Relaxed structures from a DFT study of SiHN(C(CH3)(NCH(CH3)2))(CH(CH3)2) adsorbed on Ni-terminated δ-Ni2Si(100) (axes b < a < c)

They can include metastable forms and reference structures, such as a clean host or a free molecule. Learned potentials proposed many of the starting structures, and made any amorphous part.

A slab (C8H18N2Ni72Si37), relaxed in rev-vdW-DF2 with the first 48 atoms held:
137
Lattice="13.1821 0 0 -5.6624 11.904 0 0 0 25" pbc="T T F"
Ni -0.02 1.707 6
Ni 10.021 3.691 6
Ni 6.881 5.675 6
Ni 3.74 7.659 6
Ni 0.599 9.643 6
Ni -2.542 11.627 6
Ni 4.464 1.849 6.646
Ni 1.323 3.833 6.646
Ni -1.818 5.817 6.646
Ni 8.223 7.801 6.646
Ni 5.083 9.785 6.646
Ni 1.942 11.769 6.646
Si 8.826 1.8 6.872
Si 5.686 3.784 6.872
Si 2.545 5.768 6.872
Si -0.596 7.752 6.872
Si -3.737 9.736 6.872
Si 6.305 11.72 6.872
Si 2.235 1.8 7.232
Si -0.905 3.784 7.232
Si 9.136 5.768 7.232
Si 5.995 7.752 7.232
Si 2.854 9.736 7.232
Si -0.286 11.72 7.232
Ni 11.055 1.849 7.459
Ni 7.914 3.833 7.459
Ni 4.773 5.817 7.459
Ni 1.632 7.801 7.459
Ni -1.508 9.785 7.459
Ni -4.649 11.769 7.459
Ni 6.571 1.707 8.104
Ni 3.43 3.691 8.104
Ni 0.289 5.675 8.104
Ni -2.851 7.659 8.104
Ni 7.19 9.643 8.104
Ni 4.049 11.627 8.104
Ni 3.47 0.277 8.508
Ni 0.33 2.261 8.508
Ni 10.371 4.245 8.508
Ni 7.23 6.229 8.508
Ni 4.09 8.213 8.508
Ni 0.949 10.197 8.508
Ni 12.169 0.135 9.154
Ni 9.028 2.119 9.154
Ni 5.887 4.103 9.154
Ni 2.747 6.087 9.154
Ni -0.394 8.071 9.154
Ni -3.535 10.055 9.154
Si 7.806 0.187 9.325
Si 4.659 2.17 9.335
Si 8.433 8.118 9.349
Si 5.284 10.098 9.315
Si 1.523 4.157 9.368
Si -1.615 6.137 9.353
Si 1.195 0.146 9.777
Si 11.234 2.13 9.776
Si 8.089 4.122 9.782
Si 4.948 6.098 9.782
Si 1.808 8.079 9.787
Si -1.332 10.068 9.781
Ni 5.571 0.109 9.92
Ni 2.416 2.094 9.928
Ni -0.724 4.073 9.932
Ni 9.319 6.058 9.931
Ni 6.182 8.038 9.906
Ni 3.036 10.036 9.903
Ni 3.752 4.213 10.536
Ni 0.616 6.192 10.54
Ni -2.523 8.181 10.536
Ni 7.525 10.137 10.55
Ni 10.034 0.227 10.616
Ni 6.901 2.221 10.57
Ni 0.013 1.758 11.033
Ni 10.054 3.742 11.037
Ni 6.893 5.721 11.05
Ni 3.775 7.721 11.022
Ni 0.618 9.675 11.037
Ni -2.503 11.686 11.025
Ni 5.057 9.775 11.547
Ni 4.463 1.842 11.565
Ni 1.307 3.814 11.601
Ni -1.833 5.803 11.581
Ni 8.204 7.784 11.584
Ni 1.947 11.719 11.592
Si 8.835 1.789 12.004
Si 6.279 11.658 12.066
Ni 11.065 1.831 12.241
Si 5.622 3.766 12.215
Ni 7.893 3.822 12.23
Ni 4.719 5.821 12.216
Si 5.982 7.744 12.223
Ni 1.621 7.755 12.221
Si 2.863 9.669 12.201
Ni -1.54 9.76 12.219
Ni -4.642 11.745 12.191
Si -0.335 11.705 12.217
Si 2.24 1.787 12.258
Si -0.916 3.784 12.262
Si 9.125 5.76 12.26
Si -0.643 7.681 12.275
Si -3.792 9.647 12.298
Si 2.472 5.673 12.364
Ni 3.415 3.647 12.908
Ni 0.243 5.645 12.921
Ni -2.874 7.616 12.904
Ni 7.145 9.635 12.913
Ni 6.487 1.726 12.979
Ni 4.027 11.557 13.139
Si 7.666 0.161 13.873
H 7.029 1.628 14.472
H 7.231 10.385 14.538
H 12.129 0.857 14.597
H -0.27 9.559 14.637
N 4.263 11.095 15.049
H 6.018 9.086 15.084
H 4.942 0.111 15.189
C 6.54 10.013 15.355
N 1.964 11.091 15.371
C 11.863 0.617 15.637
H 0.898 8.606 15.568
C 0.152 9.412 15.644
C 3.218 10.711 15.768
C 5.571 11.133 15.752
H 11.169 1.391 15.997
H 12.782 0.657 16.243
H 7.234 9.789 16.18
C 0.756 10.716 16.159
C -0.281 11.837 16.181
H -0.662 9.078 16.305
H 5.809 0.879 16.542
H 5.362 10.997 16.824
H -1.097 11.543 16.858
H 2.554 9.096 17.016
H 4.306 9.309 16.996
C 3.353 9.847 16.999
H 1.091 10.58 17.198
H 3.283 10.43 17.931

A slab (C8H18N2Ni72Si37), relaxed in rev-vdW-DF2 with the first 48 atoms held:
137
Lattice="13.1821 0 0 -5.6624 11.904 0 0 0 25" pbc="T T F"
Ni -0.02 1.707 6
Ni 10.021 3.691 6
Ni 6.881 5.675 6
Ni 3.74 7.659 6
Ni 0.599 9.643 6
Ni -2.542 11.627 6
Ni 4.464 1.849 6.646
Ni 1.323 3.833 6.646
Ni -1.818 5.817 6.646
Ni 8.223 7.801 6.646
Ni 5.083 9.785 6.646
Ni 1.942 11.769 6.646
Si 8.826 1.8 6.872
Si 5.686 3.784 6.872
Si 2.545 5.768 6.872
Si -0.596 7.752 6.872
Si -3.737 9.736 6.872
Si 6.305 11.72 6.872
Si 2.235 1.8 7.232
Si -0.905 3.784 7.232
Si 9.136 5.768 7.232
Si 5.995 7.752 7.232
Si 2.854 9.736 7.232
Si -0.286 11.72 7.232
Ni 11.055 1.849 7.459
Ni 7.914 3.833 7.459
Ni 4.773 5.817 7.459
Ni 1.632 7.801 7.459
Ni -1.508 9.785 7.459
Ni -4.649 11.769 7.459
Ni 6.571 1.707 8.104
Ni 3.43 3.691 8.104
Ni 0.289 5.675 8.104
Ni -2.851 7.659 8.104
Ni 7.19 9.643 8.104
Ni 4.049 11.627 8.104
Ni 3.47 0.277 8.508
Ni 0.33 2.261 8.508
Ni 10.371 4.245 8.508
Ni 7.23 6.229 8.508
Ni 4.09 8.213 8.508
Ni 0.949 10.197 8.508
Ni 12.169 0.135 9.154
Ni 9.028 2.119 9.154
Ni 5.887 4.103 9.154
Ni 2.747 6.087 9.154
Ni -0.394 8.071 9.154
Ni -3.535 10.055 9.154
Si -1.603 6.121 9.336
Si 8.414 8.097 9.283
Si 5.262 10.104 9.339
Si 7.806 0.195 9.364
Si 4.668 2.17 9.364
Si 1.529 4.158 9.37
Si -1.311 10.084 9.735
Si 1.186 0.168 9.766
Si 11.234 2.121 9.794
Si 8.094 4.114 9.791
Si 4.954 6.094 9.797
Si 1.797 8.09 9.806
Ni 5.566 0.107 9.945
Ni 2.419 2.098 9.937
Ni -0.718 4.062 9.936
Ni 9.328 6.063 9.911
Ni 6.183 8.043 9.899
Ni 3.021 10.026 9.922
Ni 6.904 2.223 10.54
Ni 3.756 4.213 10.542
Ni 0.627 6.183 10.533
Ni 10.02 0.229 10.558
Ni -2.433 8.149 10.58
Ni 7.4 10.204 10.599
Ni 10.06 3.742 11.039
Ni 3.783 7.724 11.036
Ni -2.476 11.699 10.999
Ni 0.019 1.72 11.067
Ni 6.935 5.735 11.063
Ni 0.474 9.652 11.135
Ni 8.249 7.806 11.53
Si -3.756 9.788 11.525
Ni 4.463 1.848 11.593
Ni 1.302 3.813 11.605
Ni -1.822 5.809 11.569
Ni 5.099 9.746 11.591
Ni 1.907 11.713 11.591
Ni 11.029 1.816 12.218
Ni 7.903 3.786 12.221
Si 9.138 5.726 12.23
Ni 4.764 5.802 12.214
Si 6.046 7.747 12.213
Ni 1.625 7.757 12.215
Si 2.834 9.704 12.225
Si 6.289 11.636 12.235
Si 8.761 1.693 12.304
Si 2.243 1.801 12.27
Si 5.648 3.717 12.329
Si -0.926 3.773 12.263
Si 2.498 5.679 12.329
Si -0.647 7.726 12.287
Ni -4.613 11.737 12.294
Si -0.334 11.683 12.274
Ni -1.715 9.792 12.488
Ni 6.534 1.647 12.905
Ni 3.417 3.659 12.923
Ni 0.248 5.656 12.902
Ni 4.039 11.568 12.912
Ni -2.87 7.542 13.013
Ni 7.31 9.581 13.147
Si -3.68 9.407 13.876
H 4.647 8.418 14.388
H -3.381 7.761 14.471
H 4.164 10.777 14.574
H 3.643 0.236 14.794
H -1.119 9.763 15.149
N 7.011 9.917 15.086
C 5.021 8.436 15.42
H 10.917 0.011 15.492
N -3.889 10.194 15.464
C 4.738 10.947 15.526
H 5.718 7.596 15.555
C 3.276 0.235 15.831
C 5.688 9.766 15.756
H 2.409 0.911 15.876
C 7.996 10.361 15.856
H 4.158 8.284 16.088
C -1.537 9.784 16.168
C -2.745 10.716 16.262
H 3.964 10.978 16.308
H 4.07 0.644 16.474
H -1.796 8.754 16.454
H 5.886 9.719 16.838
H -0.751 10.151 16.844
C 7.747 11.07 17.169
H 6.737 11.482 17.218
H 0.927 0.002 17.281
H -3.061 10.718 17.316
H 7.892 10.397 18.029

A slab (C8H18N2Ni72Si37), relaxed in rev-vdW-DF2 with the first 48 atoms held:
137
Lattice="13.1821 0 0 -5.6624 11.904 0 0 0 25" pbc="T T F"
Ni -0.02 1.707 6
Ni 10.021 3.691 6
Ni 6.881 5.675 6
Ni 3.74 7.659 6
Ni 0.599 9.643 6
Ni -2.542 11.627 6
Ni 4.464 1.849 6.646
Ni 1.323 3.833 6.646
Ni -1.818 5.817 6.646
Ni 8.223 7.801 6.646
Ni 5.083 9.785 6.646
Ni 1.942 11.769 6.646
Si 8.826 1.8 6.872
Si 5.686 3.784 6.872
Si 2.545 5.768 6.872
Si -0.596 7.752 6.872
Si -3.737 9.736 6.872
Si 6.305 11.72 6.872
Si 2.235 1.8 7.232
Si -0.905 3.784 7.232
Si 9.136 5.768 7.232
Si 5.995 7.752 7.232
Si 2.854 9.736 7.232
Si -0.286 11.72 7.232
Ni 11.055 1.849 7.459
Ni 7.914 3.833 7.459
Ni 4.773 5.817 7.459
Ni 1.632 7.801 7.459
Ni -1.508 9.785 7.459
Ni -4.649 11.769 7.459
Ni 6.571 1.707 8.104
Ni 3.43 3.691 8.104
Ni 0.289 5.675 8.104
Ni -2.851 7.659 8.104
Ni 7.19 9.643 8.104
Ni 4.049 11.627 8.104
Ni 3.47 0.277 8.508
Ni 0.33 2.261 8.508
Ni 10.371 4.245 8.508
Ni 7.23 6.229 8.508
Ni 4.09 8.213 8.508
Ni 0.949 10.197 8.508
Ni 12.169 0.135 9.154
Ni 9.028 2.119 9.154
Ni 5.887 4.103 9.154
Ni 2.747 6.087 9.154
Ni -0.394 8.071 9.154
Ni -3.535 10.055 9.154
Si 4.666 2.161 9.313
Si 1.523 4.155 9.314
Si -1.622 6.138 9.332
Si 7.814 0.182 9.351
Si 8.423 8.126 9.366
Si 5.285 10.106 9.355
Si 1.188 0.143 9.787
Si 11.23 2.131 9.783
Si 8.095 4.114 9.777
Si 4.952 6.098 9.777
Si 1.807 8.088 9.784
Si -1.333 10.066 9.782
Ni 5.564 0.102 9.908
Ni 2.417 2.1 9.898
Ni -0.712 4.077 9.918
Ni 9.316 6.063 9.925
Ni 6.177 8.042 9.933
Ni 3.037 10.026 9.932
Ni 10.039 0.245 10.538
Ni 6.907 2.203 10.549
Ni -2.53 8.182 10.536
Ni 7.517 10.162 10.541
Ni 3.752 4.196 10.617
Ni 0.619 6.188 10.575
Ni -0.004 1.737 11.039
Ni 10.06 3.749 11.023
Ni 6.914 5.725 11.034
Ni 3.773 7.711 11.039
Ni -2.509 11.688 11.023
Ni 0.613 9.688 11.051
Ni 4.442 1.838 11.542
Ni 1.323 3.782 11.577
Ni -1.824 5.812 11.559
Ni 8.207 7.783 11.599
Ni 5.069 9.775 11.584
Ni 1.923 11.752 11.587
Si 2.553 5.755 12.012
Si 5.667 3.724 12.066
Si 2.247 1.735 12.193
Ni 11.021 1.824 12.225
Si -0.962 3.769 12.216
Ni 7.924 3.807 12.193
Ni 4.784 5.8 12.243
Si -0.659 7.732 12.215
Ni 1.61 7.787 12.234
Ni -1.561 9.788 12.216
Ni -4.663 11.726 12.226
Si -0.3 11.712 12.225
Si 8.769 1.709 12.31
Si 9.138 5.756 12.255
Si 5.985 7.753 12.262
Si 2.843 9.727 12.26
Si 6.256 11.653 12.294
Si -3.808 9.644 12.359
Ni 6.524 1.699 12.913
Ni -2.868 7.616 12.906
Ni 7.146 9.613 12.921
Ni 4.025 11.584 12.91
Ni 0.186 5.685 12.986
Ni 3.433 3.608 13.134
Si 1.414 4.136 13.83
H 6.539 2.474 14.538
H 0.664 5.534 14.496
H 5.774 4.854 14.637
H 0.132 0.721 14.926
H -0.716 3.107 15.031
H 5.373 1.163 15.141
N 3.604 3.149 15.067
N 1.31 3.092 15.265
C 5.884 2.104 15.382
C 5.514 4.607 15.677
H 11.825 1.015 15.842
C -0.273 1.2 15.83
C -0.025 2.712 15.799
C 2.539 2.795 15.775
C 4.901 3.21 15.783
H 4.811 5.37 16.041
H 6.601 1.912 16.195
H 6.433 4.656 16.282
H 0.155 0.703 16.713
H 4.692 3.056 16.852
H -0.22 4.515 16.999
H 3.46 1.38 17.119
C 2.645 2.114 17.115
C -0.376 3.431 17.103
H -1.437 3.261 17.336
H 1.719 1.594 17.361
H 2.836 2.847 17.915
H 0.216 3.072 17.956

A slab (C8H18N2Ni72Si37), relaxed in rev-vdW-DF2 with the first 48 atoms held:
137
Lattice="13.1821 0 0 -5.6624 11.904 0 0 0 25" pbc="T T F"
Ni -0.02 1.707 6
Ni 10.021 3.691 6
Ni 6.881 5.675 6
Ni 3.74 7.659 6
Ni 0.599 9.643 6
Ni -2.542 11.627 6
Ni 4.464 1.849 6.646
Ni 1.323 3.833 6.646
Ni -1.818 5.817 6.646
Ni 8.223 7.801 6.646
Ni 5.083 9.785 6.646
Ni 1.942 11.769 6.646
Si 8.826 1.8 6.872
Si 5.686 3.784 6.872
Si 2.545 5.768 6.872
Si -0.596 7.752 6.872
Si -3.737 9.736 6.872
Si 6.305 11.72 6.872
Si 2.235 1.8 7.232
Si -0.905 3.784 7.232
Si 9.136 5.768 7.232
Si 5.995 7.752 7.232
Si 2.854 9.736 7.232
Si -0.286 11.72 7.232
Ni 11.055 1.849 7.459
Ni 7.914 3.833 7.459
Ni 4.773 5.817 7.459
Ni 1.632 7.801 7.459
Ni -1.508 9.785 7.459
Ni -4.649 11.769 7.459
Ni 6.571 1.707 8.104
Ni 3.43 3.691 8.104
Ni 0.289 5.675 8.104
Ni -2.851 7.659 8.104
Ni 7.19 9.643 8.104
Ni 4.049 11.627 8.104
Ni 3.47 0.277 8.508
Ni 0.33 2.261 8.508
Ni 10.371 4.245 8.508
Ni 7.23 6.229 8.508
Ni 4.09 8.213 8.508
Ni 0.949 10.197 8.508
Ni 12.169 0.135 9.154
Ni 9.028 2.119 9.154
Ni 5.887 4.103 9.154
Ni 2.747 6.087 9.154
Ni -0.394 8.071 9.154
Ni -3.535 10.055 9.154
Si 7.802 0.183 9.344
Si -1.606 6.135 9.336
Si 8.424 8.118 9.304
Si 5.281 10.104 9.342
Si 4.664 2.173 9.363
Si 1.531 4.155 9.361
Si 1.187 0.141 9.783
Si 11.236 2.138 9.782
Si 8.089 4.111 9.787
Si 4.944 6.096 9.794
Si 1.81 8.081 9.789
Si -1.331 10.064 9.782
Ni 5.555 0.106 9.928
Ni 2.415 2.086 9.934
Ni -0.716 4.076 9.919
Ni 9.324 6.054 9.889
Ni 6.177 8.043 9.901
Ni 3.044 10.024 9.936
Ni 10.037 0.241 10.511
Ni 6.892 2.224 10.534
Ni 3.753 4.205 10.54
Ni 0.621 6.195 10.539
Ni -2.52 8.152 10.556
Ni 7.495 10.143 10.617
Ni 0.009 1.756 11.042
Ni 10.05 3.74 11.039
Ni 6.908 5.72 11.037
Ni 0.63 9.692 11.031
Ni -2.515 11.681 11.037
Ni 3.765 7.71 11.059
Ni 8.202 7.775 11.521
Ni 4.449 1.831 11.594
Ni 1.31 3.813 11.591
Ni -1.832 5.803 11.565
Ni 5.098 9.745 11.591
Ni 1.931 11.754 11.57
Si -3.78 9.665 12.113
Si 6.29 11.681 12.114
Ni 11.02 1.826 12.219
Si -0.923 3.774 12.237
Ni 7.887 3.807 12.215
Ni 4.746 5.776 12.221
Si 9.127 5.75 12.192
Si 5.997 7.696 12.208
Ni 1.605 7.767 12.229
Si 2.805 9.719 12.245
Ni -1.517 9.762 12.199
Ni -4.651 11.743 12.232
Si 8.765 1.729 12.255
Si 2.226 1.79 12.266
Si 5.631 3.701 12.34
Si 2.489 5.688 12.329
Si -0.651 7.67 12.294
Si -0.293 11.707 12.258
Ni 6.546 1.663 12.908
Ni 3.398 3.648 12.921
Ni 0.252 5.629 12.905
Ni -2.899 7.642 12.912
Ni 4.038 11.552 12.876
Ni 7.144 9.502 13.115
Si 5.25 10.246 14.19
H 7.432 6.684 14.442
H 11.697 1.889 14.613
H -3.338 7.192 14.555
H -2.925 8.966 14.989
H 4.65 9.131 15.008
N 7.64 9.408 15.033
H 9.517 0.695 15.277
C -3.418 8.039 15.309
H 0.013 1.602 15.519
C 7.462 6.981 15.5
N 6.206 11.135 15.497
C 12.104 1.704 15.623
C 8.292 8.25 15.692
H 6.428 7.131 15.844
C 7.293 10.42 15.832
H 7.909 6.153 16.073
C 11.465 0.452 16.227
H 11.889 2.586 16.246
H -2.848 7.631 16.159
C 9.944 0.567 16.285
H 3.828 11.579 16.742
H 8.279 8.451 16.775
H 9.663 1.447 16.883
H -4.116 10.292 17.063
C -5.092 10.787 17.06
H -4.912 11.87 17.063
H 11.819 0.341 17.265
H 7.559 10.537 17.992
